Relaxed surfaces of CuZnGa2N8Ba8 (C2/m)

Miller indices refer to the conventional cell with roughly a = 17.8 Å, b = 4.1 Å, c = 16.6 Å, beta = 134.2°. A slab's termination, or an adsorbate's site, needn't be the most stable one. Unless it was free, the lattice is the bulk crystal's, which may come from another functional.

A (31-4) slab (32 Ba, 4 Cu, 8 Ga, 32 N and 4 Zn atoms), relaxed in r2SCAN+rVV10:
80
Lattice="10.872 0 0 2.6353 13.7516 0 0 0 24.8182" pbc="T T F"
Ga 13.452 13.722 7.947
Ba 7.237 0.111 8.008
Ba 4.909 6.788 8.01
Ga 12.179 6.853 7.953
N 0.889 1.441 8.078
Ba 2.535 3.412 8.053
Zn 6.053 3.45 8.074
Ba 9.543 3.4 8.065
N 11.193 5.407 8.09
Ba 8.525 7.087 8.056
N 2.274 8.307 8.105
Ba 10.81 10.269 8.109
Ba 3.91 10.369 8.147
N 12.484 12.27 8.099
Ba 6.253 13.517 8.088
N 4.974 1.981 8.17
N 7.138 4.917 8.197
Cu 7.41 10.3 8.221
N 6.327 8.786 8.253
N 8.484 11.818 8.266
N 7.541 0.283 10.709
N 9.529 3.182 10.711
N 2.581 3.645 10.767
Zn 3.655 5.121 10.829
N 8.888 7.125 10.76
N 10.86 10.031 10.773
N 3.845 10.487 10.841
N 6.006 13.499 10.823
Ba 4.868 1.856 10.914
Ba 7.175 5.123 10.934
N 4.709 6.596 10.862
Ba 6.17 8.849 10.921
Cu 4.939 12.007 10.854
Ba 8.461 11.968 10.946
Ba 1.076 1.481 11.042
Ba 11.04 5.285 11
Ba 2.371 8.439 10.996
Ba 12.387 12.185 11.024
Ga 8.238 1.927 11.124
Ga 9.555 8.79 11.182
Ga 6.331 3.252 13.636
Ga 7.647 10.115 13.695
Ba 2.642 3.603 13.822
Ba 4.845 6.758 13.819
Ba 3.937 10.561 13.776
Ba 6.134 13.609 13.794
Ba 7.424 0.074 13.872
Ba 9.715 3.194 13.897
Ba 8.711 6.92 13.884
Ba 11.018 10.186 13.904
Cu 0.075 0.035 13.964
N 1.169 1.556 13.978
N 5.025 2.011 14.045
N 11.177 5.447 13.956
Zn 1.359 6.921 13.989
N 12.515 12.295 13.996
N 6.998 4.917 14.059
N 2.432 8.398 14.051
N 6.356 8.86 14.107
N 8.345 11.759 14.11
N 7.402 0.224 16.552
Cu 8.476 1.743 16.597
N 9.558 3.256 16.565
N 8.748 7.126 16.621
N 10.912 10.061 16.648
Ba 1.104 1.673 16.671
Ba 5.076 1.773 16.709
N 2.739 3.736 16.713
N 4.693 6.635 16.728
Zn 9.833 8.592 16.745
N 4.125 10.602 16.74
Ba 12.268 12.277 16.73
N 6.037 13.524 16.719
Ba 7.361 4.955 16.762
Ba 10.976 5.254 16.808
Ba 2.479 8.631 16.766
Ba 6.343 8.642 16.753
Ba 8.648 11.931 16.811
Ga 3.707 5.19 16.865
Ga 5.069 12.072 16.872

A (11-2) slab (24 Ba, 3 Cu, 6 Ga, 24 N and 3 Zn atoms), relaxed in r2SCAN+rVV10 with the first 20 atoms held:
60
Lattice="9.1501 0 0 -4.1349 13.0729 0 0 0 26.3027" pbc="T T F"
Ba 3.019 3.135 11.626
Ba 5.517 9.772 11.578
N 1.297 1.305 12.021
N 3.801 7.802 12.038
Cu 0 0 12.285
Zn 2.508 6.536 12.285
N 1.215 5.271 12.532
N 3.718 11.768 12.549
Ba 1.996 9.938 12.944
Ba -0.502 3.301 12.992
Ba 6.002 0.64 13.53
Ba -0.7 7.157 13.524
N 6.554 5.376 13.851
N -0.056 11.899 13.866
Ga 5.351 4.106 14.123
Ga -1.278 10.647 14.125
N 4.13 2.854 14.383
N -2.481 9.377 14.397
Ba 2.206 1.04 14.719
Ba 4.773 7.596 14.725
Ba 3.641 1.478 7.851
Ba 6.192 8.218 7.875
Zn 3.45 4.904 8.64
N 4.533 6.361 8.615
N -2.142 12.884 8.662
Cu -3.223 11.428 8.79
N 2.276 3.517 8.982
N 4.726 9.978 9.035
Ba 2.885 8.311 9.264
Ba 0.404 1.701 9.378
Ba 0.259 5.365 9.871
Ba 2.874 11.961 9.895
N 5.115 1.136 10.172
N -1.477 7.663 10.183
Ga 6.263 2.471 10.308
Ga -0.337 9.012 10.305
N 7.548 3.665 10.448
N 0.959 10.194 10.419
Ba 5.748 5.949 10.938
Ba -0.924 12.437 10.964
Ba 4.584 11.494 15.322
Ba 2.096 4.861 15.358
N 6.814 0.434 16.001
Cu 8.133 1.736 16.002
N 0.33 3.044 15.951
N 0.191 6.978 15.989
Zn 1.522 8.234 16.05
N 2.835 9.521 15.995
Ba -1.44 5.075 16.52
Ba 1.061 11.693 16.549
Ba 5.009 2.185 17.167
Ba -1.669 8.718 17.188
N 2.932 0.541 17.472
N 5.421 7.1 17.496
N 3.373 4.255 17.8
Ga 4.407 5.676 17.845
N -3.266 10.787 17.789
Ga -2.214 12.196 17.831
Ba 1.379 2.601 18.31
Ba 3.939 9.194 18.375
